Relaxed point defects in AgScO2 (R-3m)

Each is one defect in a periodic cell, named by the atoms that it adds and removes. Nearby atoms may have rearranged, and its site needn't be the most stable one. Unless it was free, the lattice is the bulk crystal's, which may come from another functional.

One O vacancy (Ag18O35Sc18), relaxed in r2SCAN:
71
Lattice="-3.2037 -7.3986 6.2011 -8.0092 -0.9248 -6.2011 -16.0184 -11.0979 -18.6032" pbc="T T T"
Sc -22.34 -13 -21.721
O -19.238 -11.101 -20.673
Ag -20.821 -13.874 -18.6
Ag -19.152 -11.104 -18.597
Ag -16.016 -11.1 -18.137
O -22.424 -16.656 -16.526
O -20.828 -13.876 -16.526
O -17.648 -13.9 -16.516
O -19.255 -11.107 -16.517
O -17.63 -8.289 -16.513
Sc -24.022 -17.57 -15.522
Sc -22.43 -14.807 -15.512
Sc -19.238 -14.827 -15.5
Sc -17.707 -12.076 -15.507
Sc -16.014 -9.147 -15.508
O -16.016 -12.878 -14.571
O -17.555 -10.211 -14.564
O -14.477 -10.212 -14.572
O -20.836 -15.721 -14.47
O -19.235 -12.949 -14.473
O -16.01 -7.386 -14.476
Ag -16.017 -12.915 -12.462
Ag -17.588 -10.189 -12.452
Ag -14.442 -10.19 -12.462
Ag -20.784 -15.785 -12.392
Ag -17.662 -15.786 -12.399
Ag -19.229 -12.944 -12.393
Ag -12.809 -7.4 -12.407
O -16.012 -12.948 -10.366
O -14.414 -10.166 -10.365
O -17.61 -15.687 -10.321
O -12.805 -7.408 -10.328
O -11.214 -4.625 -10.325
Sc -17.605 -13.837 -9.318
Sc -16.022 -11.09 -9.343
Sc -12.849 -11.098 -9.308
Sc -14.426 -8.325 -9.309
Sc -11.209 -8.331 -9.307
Sc -12.802 -5.578 -9.298
Sc -9.615 -5.518 -9.301
O -16.023 -14.799 -8.282
O -14.435 -12.023 -8.29
O -12.816 -9.25 -8.277
O -11.203 -6.487 -8.266
O -9.607 -3.689 -8.271
Ag -14.429 -12.024 -6.208
Ag -12.822 -9.245 -6.199
Ag -11.211 -6.479 -6.19
Ag -8.007 -6.463 -6.195
Ag -9.571 -3.618 -6.192
Ag -6.431 -3.623 -6.205
O -9.613 -9.24 -4.158
O -11.214 -12.01 -4.12
O -12.813 -9.244 -4.124
O -11.221 -6.477 -4.118
O -8.012 -6.47 -4.125
O -6.381 -3.734 -4.12
Sc -11.203 -10.133 -3.068
Sc -9.635 -7.414 -3.065
Sc -8.013 -4.633 -3.115
Sc -3.176 -1.842 -3.108
O -9.593 -11.083 -2.088
O -11.207 -8.322 -2.059
O -8.003 -8.334 -2.092
O -6.412 -5.551 -2.073
O -9.608 -5.543 -2.072
O -4.8 -2.781 -2.076
Ag -8.085 -8.336 -0.009
Ag -6.414 -5.56 0.003
O -7.976 -8.331 2.075
Sc -4.784 -6.492 3.152
